Relaxed structures: Cs2Li2TiTe4

In Cs2Li2TiTe4, a fraction x of the Li atoms was replaced by Ag. Every composition used one cell of 18 atoms with 4 of these sites, and the atoms and the lattice relaxed.

Cs2Li2TiTe4 (P2), relaxed in PBEsol (ABINIT):
{"group": "P2", "cell": {"a": 6.624, "b": 6.599, "c": 8.005, "beta": 114.43}, "sites": [["Cs", "1b", 0, 0.2626, 0.5], ["Cs", "1d", 0.5, 0.7376, 0.5], ["Li", "1a", 0, 0, 0], ["Li", "1c", 0.5, 0.5, 0], ["Te", "2e", 0.1685, 0.7708, 0.7982], ["Te", "2e", 0.3704, 0.2291, 0.2019], ["Ti", "1c", 0.5, 0, 0]]}

Cs2LiAgTiTe4 (P2), relaxed in PBEsol (ABINIT):
{"group": "P2", "cell": {"a": 6.4, "b": 6.618, "c": 8.087, "beta": 113.31}, "sites": [["Ag", "1a", 0, 0.0001, 0], ["Cs", "1b", 0, 0.2542, 0.5], ["Cs", "1d", 0.5, 0.7455, 0.5], ["Li", "1c", 0.5, 0.5, 0], ["Te", "2e", 0.1674, 0.7667, 0.7949], ["Te", "2e", 0.3726, 0.2334, 0.2052], ["Ti", "1c", 0.5, 0, 0]]}

Cs2Ag2TiTe4 (P2), relaxed in PBEsol (ABINIT):
{"group": "P2", "cell": {"a": 6.462, "b": 6.443, "c": 8.128, "beta": 113.42}, "sites": [["Ag", "1a", 0, 0.0001, 0], ["Ag", "1c", 0.5, 0.5001, 0], ["Cs", "1b", 0, 0.262, 0.5], ["Cs", "1d", 0.5, 0.7374, 0.5], ["Te", "2e", 0.1619, 0.7683, 0.79], ["Te", "2e", 0.3719, 0.2319, 0.21], ["Ti", "1c", 0.5, 0.0001, 0]]}
